Relaxed structures from a DFT study of the surface groups on fluorinated α-Al2O3(0001), with 15.3 bridging F per nm²

They can include metastable forms, forms that only their symmetry keeps from distorting, and reference structures, such as a clean host or a free molecule. Many lattices were held, and may come from another functional. Learned potentials proposed many of the starting structures, and made any amorphous part.

A slab (42 Al, 42 F and 42 O atoms), relaxed in r2SCAN+rVV10 with the first 28 atoms held:
126
Lattice="12.5758 0 0 -6.2879 10.891 0 0 0 16" pbc="T T F"
F 10.91 0.639 4.75
F 1.388 1.123 4.75
F 3.873 1.349 4.75
F 6.419 2.195 4.75
F 9.472 2.679 4.75
F -0.618 2.905 4.75
F 1.928 3.751 4.75
F 4.981 4.235 4.75
F 7.466 4.461 4.75
F -2.563 5.307 4.75
F 0.489 5.791 4.75
F 2.975 6.017 4.75
F 5.521 6.863 4.75
F -4.002 7.347 4.75
F -1.516 7.573 4.75
F 1.03 8.419 4.75
F 4.082 8.903 4.75
F 6.568 9.129 4.75
F -3.462 9.975 4.75
F -0.409 10.459 4.75
F 2.077 10.684 4.75
Al 5.391 1.038 5.574
Al 0.899 2.593 5.574
Al 8.984 4.149 5.574
Al 4.492 5.705 5.574
Al 0.001 7.261 5.574
Al -4.491 8.817 5.574
Al 3.594 10.373 5.574
Al 2.695 0.519 5.902
Al 10.78 2.074 5.902
Al 6.289 3.631 5.902
Al 1.797 5.187 5.902
Al -2.694 6.742 5.902
Al 5.391 8.298 5.902
Al 0.899 9.854 5.902
O 4.28 0.077 6.816
O 6.777 0.556 6.815
O 9.605 0.923 6.815
O -0.211 1.632 6.815
O 2.286 2.112 6.816
O 5.113 2.479 6.816
O 7.873 3.188 6.816
O 10.371 3.668 6.815
O 0.622 4.035 6.816
O 3.382 4.744 6.815
O 5.879 5.224 6.815
O 8.706 5.591 6.815
O -1.109 6.3 6.815
O 1.388 6.78 6.815
O 4.215 7.147 6.815
O 6.975 7.856 6.815
O -3.104 8.336 6.815
O -0.276 8.702 6.815
O 2.484 9.412 6.815
O 4.981 9.892 6.815
O -4.768 10.258 6.815
Al 0.001 0 7.633
Al 8.085 1.556 7.633
Al 3.594 3.112 7.633
Al -0.897 4.668 7.633
Al 7.187 6.224 7.633
Al 2.696 7.78 7.633
Al -1.796 9.335 7.633
Al 5.39 1.038 8.172
Al 0.899 2.593 8.172
Al 8.983 4.149 8.172
Al 4.492 5.705 8.172
Al 0.001 7.261 8.172
Al -4.491 8.816 8.172
Al 3.594 10.373 8.172
O 8.361 0.113 8.99
O 11.189 0.482 8.99
O 1.112 0.961 8.99
O 3.87 1.669 8.991
O 6.698 2.038 8.99
O 9.196 2.517 8.991
O -0.621 3.225 8.991
O 2.206 3.594 8.991
O 4.705 4.072 8.99
O 7.463 4.781 8.99
O -2.285 5.149 8.991
O 0.214 5.628 8.991
O 2.972 6.337 8.991
O 5.799 6.705 8.991
O 8.298 7.184 8.991
O -1.52 7.893 8.991
O 1.308 8.262 8.991
O 3.807 8.74 8.99
O 6.565 9.448 8.99
O -3.184 9.817 8.991
O -0.685 10.296 8.991
Al 2.696 0.519 9.913
Al 10.78 2.075 9.912
Al 6.289 3.63 9.912
Al 1.798 5.187 9.913
Al -2.694 6.742 9.913
Al 5.39 8.298 9.913
Al 0.898 9.854 9.913
Al 0.001 0 10.224
Al 8.085 1.556 10.224
Al 3.594 3.112 10.224
Al -0.897 4.668 10.224
Al 7.187 6.223 10.225
Al 2.695 7.78 10.224
Al -1.796 9.335 10.224
F 7.057 0.401 11.06
F 9.6 1.245 11.06
F -0.487 1.467 11.06
F 2.568 1.955 11.061
F 5.108 2.799 11.059
F 7.598 3.023 11.06
F -1.924 3.512 11.061
F 0.618 4.357 11.06
F 3.106 4.579 11.061
F 6.159 5.068 11.06
F 8.702 5.911 11.06
F -1.385 6.135 11.06
F 1.668 6.624 11.06
F 4.209 7.469 11.061
F 6.699 7.691 11.061
F -2.822 8.179 11.061
F -0.282 9.024 11.06
F 2.207 9.247 11.06
F 5.26 9.736 11.059
F -4.773 10.58 11.06
F -2.282 10.803 11.06

A slab (42 Al, 42 F and 42 O atoms), relaxed in rev-vdW-DF2 with the first 28 atoms held:
126
Lattice="12.5758 0 0 -6.2879 10.891 0 0 0 16" pbc="T T F"
F 10.91 0.639 4.75
F 1.388 1.123 4.75
F 3.873 1.349 4.75
F 6.419 2.195 4.75
F 9.472 2.679 4.75
F -0.618 2.905 4.75
F 1.928 3.751 4.75
F 4.981 4.235 4.75
F 7.466 4.461 4.75
F -2.563 5.307 4.75
F 0.489 5.791 4.75
F 2.975 6.017 4.75
F 5.521 6.863 4.75
F -4.002 7.347 4.75
F -1.516 7.573 4.75
F 1.03 8.419 4.75
F 4.082 8.903 4.75
F 6.568 9.129 4.75
F -3.462 9.975 4.75
F -0.409 10.459 4.75
F 2.077 10.684 4.75
Al 5.391 1.038 5.574
Al 0.899 2.593 5.574
Al 8.984 4.149 5.574
Al 4.492 5.705 5.574
Al 0.001 7.261 5.574
Al -4.491 8.817 5.574
Al 3.594 10.373 5.574
Al 2.696 0.519 5.929
Al 10.78 2.075 5.929
Al 6.289 3.631 5.929
Al 1.797 5.186 5.929
Al -2.694 6.742 5.929
Al 5.391 8.298 5.929
Al 0.899 9.854 5.929
O 4.28 0.077 6.842
O 6.777 0.556 6.842
O 9.606 0.923 6.842
O -0.212 1.633 6.842
O 2.286 2.111 6.842
O 5.114 2.479 6.842
O 7.873 3.189 6.842
O 10.37 3.667 6.842
O 0.623 4.035 6.842
O 3.382 4.745 6.842
O 5.879 5.223 6.842
O 8.707 5.591 6.842
O -1.11 6.301 6.842
O 1.387 6.779 6.842
O 4.216 7.147 6.842
O 6.975 7.857 6.842
O -3.104 8.335 6.842
O -0.275 8.703 6.842
O 2.483 9.413 6.842
O 4.981 9.891 6.842
O -4.767 10.259 6.842
Al 0.001 0 7.672
Al 8.085 1.556 7.672
Al 3.594 3.112 7.672
Al -0.897 4.667 7.671
Al 7.187 6.224 7.672
Al 2.696 7.78 7.672
Al -1.796 9.335 7.672
Al 5.391 1.037 8.207
Al 0.899 2.593 8.207
Al 8.983 4.149 8.207
Al 4.492 5.705 8.207
Al 0.001 7.261 8.207
Al -4.49 8.817 8.207
Al 3.594 10.373 8.207
O 8.359 0.113 9.038
O 11.19 0.485 9.038
O 1.114 0.959 9.038
O 3.867 1.668 9.038
O 6.699 2.041 9.038
O 9.198 2.515 9.038
O -0.624 3.224 9.038
O 2.207 3.596 9.038
O 4.707 4.071 9.038
O 7.46 4.78 9.038
O -2.284 5.153 9.037
O 0.216 5.626 9.038
O 2.969 6.336 9.038
O 5.8 6.708 9.038
O 8.3 7.182 9.038
O -1.522 7.892 9.038
O 1.309 8.264 9.038
O 3.809 8.738 9.038
O 6.562 9.448 9.038
O -3.182 9.82 9.038
O -0.682 10.294 9.038
Al 2.696 0.519 9.968
Al 10.78 2.075 9.968
Al 6.288 3.631 9.967
Al 1.797 5.186 9.967
Al -2.694 6.742 9.968
Al 5.39 8.298 9.967
Al 0.899 9.854 9.967
Al 0.001 0 10.289
Al 8.085 1.556 10.29
Al 3.594 3.112 10.29
Al -0.898 4.668 10.289
Al 7.187 6.224 10.289
Al 2.696 7.779 10.289
Al -1.796 9.335 10.29
F 7.04 0.404 11.134
F 9.605 1.227 11.134
F -0.475 1.48 11.134
F 2.549 1.96 11.134
F 5.114 2.781 11.133
F 7.61 3.037 11.134
F -1.943 3.517 11.134
F 0.622 4.338 11.134
F 3.121 4.594 11.133
F 6.143 5.072 11.135
F 8.707 5.895 11.134
F -1.371 6.149 11.133
F 1.65 6.628 11.133
F 4.215 7.45 11.133
F 6.713 7.705 11.133
F -2.841 8.184 11.134
F -0.276 9.006 11.134
F 2.221 9.261 11.133
F 5.244 9.74 11.134
F -4.768 10.562 11.134
F -2.272 10.815 11.136

A slab (42 Al, 42 F and 42 O atoms), relaxed in PBEsol with the first 28 atoms held:
126
Lattice="12.5758 0 0 -6.2879 10.891 0 0 0 16" pbc="T T F"
F 10.91 0.639 4.75
F 1.388 1.123 4.75
F 3.873 1.349 4.75
F 6.419 2.195 4.75
F 9.472 2.679 4.75
F -0.618 2.905 4.75
F 1.928 3.751 4.75
F 4.981 4.235 4.75
F 7.466 4.461 4.75
F -2.563 5.307 4.75
F 0.489 5.791 4.75
F 2.975 6.017 4.75
F 5.521 6.863 4.75
F -4.002 7.347 4.75
F -1.516 7.573 4.75
F 1.03 8.419 4.75
F 4.082 8.903 4.75
F 6.568 9.129 4.75
F -3.462 9.975 4.75
F -0.409 10.459 4.75
F 2.077 10.684 4.75
Al 5.391 1.038 5.574
Al 0.899 2.593 5.574
Al 8.984 4.149 5.574
Al 4.492 5.705 5.574
Al 0.001 7.261 5.574
Al -4.491 8.817 5.574
Al 3.594 10.373 5.574
Al 2.696 0.519 5.919
Al 10.78 2.075 5.919
Al 6.289 3.631 5.919
Al 1.797 5.186 5.919
Al -2.694 6.742 5.919
Al 5.39 8.298 5.919
Al 0.899 9.854 5.919
O 4.281 0.078 6.831
O 6.776 0.556 6.831
O 9.606 0.922 6.831
O -0.211 1.634 6.831
O 2.285 2.112 6.831
O 5.114 2.478 6.831
O 7.874 3.19 6.831
O 10.369 3.668 6.831
O 0.623 4.034 6.831
O 3.382 4.745 6.831
O 5.878 5.224 6.831
O 8.707 5.59 6.831
O -1.109 6.301 6.831
O 1.387 6.779 6.831
O 4.216 7.146 6.831
O 6.975 7.857 6.831
O -3.105 8.335 6.831
O -0.275 8.702 6.831
O 2.484 9.413 6.831
O 4.98 9.891 6.831
O -4.767 10.258 6.831
Al 0.001 0 7.656
Al 8.085 1.556 7.656
Al 3.594 3.112 7.656
Al -0.898 4.668 7.656
Al 7.187 6.224 7.656
Al 2.696 7.779 7.656
Al -1.796 9.335 7.656
Al 5.391 1.037 8.189
Al 0.899 2.593 8.189
Al 8.983 4.149 8.189
Al 4.492 5.705 8.189
Al 0.001 7.261 8.189
Al -4.491 8.817 8.189
Al 3.594 10.373 8.189
O 8.36 0.114 9.016
O 11.19 0.483 9.016
O 1.112 0.959 9.016
O 3.868 1.67 9.016
O 6.699 2.039 9.016
O 9.197 2.515 9.016
O -0.623 3.225 9.016
O 2.207 3.595 9.016
O 4.706 4.071 9.016
O 7.462 4.781 9.016
O -2.284 5.151 9.016
O 0.214 5.627 9.016
O 2.97 6.337 9.016
O 5.801 6.707 9.016
O 8.299 7.183 9.016
O -1.521 7.893 9.016
O 1.309 8.262 9.016
O 3.808 8.739 9.016
O 6.563 9.449 9.016
O -3.183 9.819 9.016
O -0.684 10.294 9.016
Al 2.695 0.519 9.942
Al 10.78 2.074 9.942
Al 6.289 3.631 9.943
Al 1.797 5.186 9.942
Al -2.694 6.742 9.943
Al 5.391 8.298 9.942
Al 0.899 9.854 9.942
Al 0.001 0 10.259
Al 8.085 1.556 10.259
Al 3.594 3.112 10.258
Al -0.898 4.667 10.259
Al 7.187 6.224 10.258
Al 2.696 7.78 10.259
Al -1.796 9.336 10.259
F 7.053 0.4 11.103
F 9.603 1.239 11.103
F -0.484 1.472 11.103
F 2.562 1.956 11.104
F 5.111 2.797 11.104
F 7.6 3.028 11.104
F -1.929 3.511 11.104
F 0.62 4.351 11.103
F 3.108 4.583 11.104
F 6.158 5.067 11.105
F 8.704 5.91 11.105
F -1.382 6.14 11.103
F 1.662 6.624 11.102
F 4.214 7.463 11.103
F 6.701 7.695 11.104
F -2.828 8.179 11.103
F -0.279 9.02 11.104
F 2.211 9.252 11.103
F 5.257 9.735 11.104
F -4.77 10.576 11.104
F -2.281 10.808 11.104
